Relaxed structures: P-3m1 SrZn2P2(10-11) on P42/mnm SnO2(100)

2 cells of SrZn2P2(10-11) on 4 of SnO2(100), with [2-1-1-3] along [01-2]; the film is strained by −0.5% and −4.9% in the plane and +1.4% along its normal. The learned potential PET-MAD placed the film on the substrate, for up to three pairs of terminations. DFT then relaxed up to 6 Å on each side of the interface, with the rest of the substrate held and the rest of the film rigid, and the same atoms of each slab alone.

The interface (64 O, 28 P, 32 Sn, 14 Sr and 28 Zn atoms), relaxed in r2SCAN+rVV10:
166
Lattice="6.4097 4.7519 0 -6.4097 4.7519 0 0 0 56" pbc="T T F"
O -0.001 1.725 7.427
O -3.206 6.477 7.427
O -0.001 6.477 7.427
O 3.204 6.477 7.427
Sn -1.603 2.321 8.462
Sn 1.601 2.321 8.462
Sn -1.604 7.073 8.462
Sn 1.601 7.073 8.462
O -3.205 3.425 9.321
O 0 3.425 9.321
O 3.205 3.425 9.321
O 0 8.177 9.321
O -4.809 5.725 9.979
O -1.604 5.725 9.979
O 1.601 5.725 9.979
O 4.806 5.725 9.979
Sn -0.001 0.005 10.863
Sn -3.206 4.757 10.863
Sn -0.001 4.757 10.863
Sn 3.203 4.757 10.863
O -4.809 3.822 11.771
O -1.604 3.822 11.771
O 1.601 3.822 11.771
O 4.806 3.822 11.771
O 0 1.451 12.322
O -3.205 6.203 12.322
O 0 6.203 12.322
O 3.205 6.203 12.322
Sn -1.602 2.376 13.235
Sn 1.602 2.376 13.235
Sn -1.602 7.128 13.235
Sn 1.602 7.128 13.235
O -3.205 3.299 14.159
O 0 3.3 14.159
O 3.205 3.299 14.159
O 0 8.052 14.159
O -4.807 5.676 14.688
O -1.602 5.676 14.688
O 1.602 5.675 14.688
O 4.807 5.676 14.688
Sn 0 0 15.611
Sn -3.205 4.752 15.611
Sn 0 4.752 15.611
Sn 3.205 4.752 15.611
O -4.807 3.828 16.535
O -1.602 3.828 16.535
O 1.602 3.828 16.535
O 4.807 3.828 16.535
O 0 1.452 17.064
O -3.205 6.204 17.064
O 0 6.204 17.064
O 3.205 6.204 17.064
Sn -1.602 2.376 17.987
Sn 1.602 2.376 17.987
Sn -1.602 7.128 17.987
Sn 1.602 7.128 17.987
O -3.205 3.299 18.911
O 0 3.3 18.911
O 3.205 3.299 18.911
O 0 8.052 18.911
O -4.807 5.676 19.44
O -1.602 5.676 19.44
O 1.602 5.675 19.44
O 4.807 5.676 19.44
Sn 0 0 20.363
Sn -3.205 4.752 20.363
Sn 0 4.752 20.363
Sn 3.205 4.752 20.363
O -4.809 3.841 21.289
O -1.603 3.832 21.293
O 1.607 3.821 21.29
O 4.806 3.835 21.315
O -0.004 1.43 21.839
O -0.02 6.197 21.849
O 3.207 6.199 21.833
O -3.183 6.173 21.867
Sn 1.613 2.348 22.731
Sn -1.604 2.384 22.73
Sn 1.594 7.146 22.712
Sn -1.605 7.142 22.781
O 0.026 3.324 23.621
O -3.22 3.328 23.667
O 3.184 3.329 23.701
O 0.006 8.081 23.703
O 1.588 5.763 24.204
O -4.812 5.772 24.308
O 4.819 5.813 24.303
O -1.59 5.807 24.392
Sn 0.02 4.673 25.087
Sn 3.193 4.804 25.096
Sn -3.187 4.681 25.178
Sn -0.023 9.469 25.176
O -1.537 3.775 26.057
O 4.727 4.053 26.198
O -4.819 4.203 26.333
O 1.616 4.43 26.369
Zn -1.509 3.031 28.011
Zn -4.74 5.171 28.179
Sr 3.748 3.304 28.357
Sr 0.621 5.53 28.621
P 0.728 2.534 28.681
P -2.432 5.098 28.743
P 3.508 6.181 29.096
P 0.218 8.408 29.26
Zn -0.716 0.997 29.979
Zn -3.901 3.401 29.989
Zn 1.007 2.946 31.034
Zn -2.188 5.401 31.087
P 0.062 5.004 31.845
P 3.248 2.658 31.872
Sr 3.01 5.573 32.042
Sr -0.214 7.93 32.12
P -0.451 1.369 32.373
P -3.637 3.764 32.366
Zn -1.378 3.444 33.092
Zn -4.592 5.832 33.093
Zn 3.489 2.971 34.3
Zn 0.284 5.348 34.3
P 2.573 5.042 35.073
P -0.632 7.418 35.073
Sr -0.883 0.825 35.293
Sr -4.088 3.201 35.293
P -1.135 3.738 35.517
P -4.34 6.114 35.517
Zn 1.152 3.432 36.289
Zn -2.053 5.808 36.289
Zn 2.841 5.339 37.497
Zn -0.364 7.715 37.497
P 5.13 5.033 38.27
P 1.925 7.409 38.27
Sr -1.531 3.192 38.49
Sr -4.736 5.568 38.49
P 1.421 3.729 38.714
P -1.784 6.105 38.714
Zn 3.708 3.423 39.486
Zn 0.504 5.799 39.486
Zn 5.398 5.33 40.694
Zn 2.193 7.706 40.694
P -1.928 2.648 41.467
P -5.133 5.024 41.467
Sr 1.026 3.183 41.687
Sr -2.179 5.559 41.687
P 3.978 3.72 41.911
P 0.773 6.096 41.911
Zn 3.06 5.79 42.683
Zn -0.145 8.166 42.683
Zn -1.66 2.945 43.891
Zn -4.865 5.321 43.891
P 0.612 2.645 44.617
P -2.593 5.021 44.617
Sr 3.566 3.2 44.849
Sr 0.362 5.576 44.849
P 3.307 6.108 45.132
P 0.103 8.484 45.132
Zn -0.813 1.052 45.885
Zn -4.018 3.428 45.885
Zn 0.91 3.075 46.961
Zn -2.294 5.451 46.961
P 3.172 2.712 47.834
P -0.033 5.088 47.834
Sr 2.895 5.576 48.15
Sr -0.31 7.952 48.15
P -0.563 1.348 48.332
P -3.768 3.724 48.332
Zn -1.468 3.444 48.541
Zn -4.673 5.82 48.541

The strained slab of P-3m1 SrZn2P2(10-11) alone (28 P, 14 Sr and 28 Zn atoms), relaxed in r2SCAN+rVV10:
70
Lattice="6.4097 4.7519 0 -6.4097 4.7519 0 0 0 33.6" pbc="T T F"
Zn -1.581 2.952 6.762
Zn -4.786 5.328 6.762
P 0.718 2.673 6.944
P -2.487 5.049 6.944
Sr 3.654 3.183 7.128
Sr 0.449 5.559 7.128
P 3.391 6.058 7.442
P 0.186 8.434 7.442
Zn -0.776 0.927 8.32
Zn -3.981 3.303 8.32
Zn 0.973 2.963 9.386
Zn -2.232 5.339 9.385
P 3.244 2.644 10.157
P 0.04 5.02 10.157
Sr 2.986 5.553 10.43
Sr -0.219 7.929 10.43
P -0.453 1.363 10.66
P -3.657 3.739 10.66
Zn -1.39 3.424 11.405
Zn -4.595 5.8 11.405
Zn 3.48 2.966 12.606
Zn 0.275 5.342 12.606
P 2.563 5.036 13.379
P -0.641 7.412 13.379
Sr -0.892 0.819 13.6
Sr -4.097 3.195 13.6
P -1.145 3.732 13.823
P -4.35 6.108 13.823
Zn 1.142 3.426 14.595
Zn -2.063 5.802 14.595
Zn 2.831 5.333 15.803
Zn -0.374 7.709 15.803
P 5.12 5.027 16.576
P 1.915 7.403 16.576
Sr -1.541 3.186 16.797
Sr -4.745 5.562 16.797
P 1.412 3.723 17.02
P -1.793 6.099 17.02
Zn 3.699 3.417 17.793
Zn 0.494 5.793 17.793
Zn 5.388 5.324 19
Zn 2.183 7.7 19
P -1.938 2.642 19.773
P -5.143 5.018 19.773
Sr 1.016 3.177 19.994
Sr -2.189 5.553 19.994
P 3.968 3.714 20.217
P 0.763 6.09 20.217
Zn 3.051 5.784 20.99
Zn -0.154 8.16 20.99
Zn -1.67 2.939 22.197
Zn -4.875 5.315 22.197
P 0.602 2.639 22.923
P -2.603 5.015 22.923
Sr 3.557 3.194 23.156
Sr 0.352 5.57 23.156
P 3.298 6.102 23.439
P 0.093 8.478 23.439
Zn -0.823 1.046 24.192
Zn -4.027 3.422 24.192
Zn 0.901 3.069 25.267
Zn -2.304 5.445 25.267
P 3.163 2.706 26.141
P -0.042 5.082 26.141
Sr 2.885 5.571 26.456
Sr -0.32 7.947 26.456
P -0.573 1.342 26.638
P -3.778 3.718 26.638
Zn -1.478 3.438 26.847
Zn -4.683 5.814 26.847
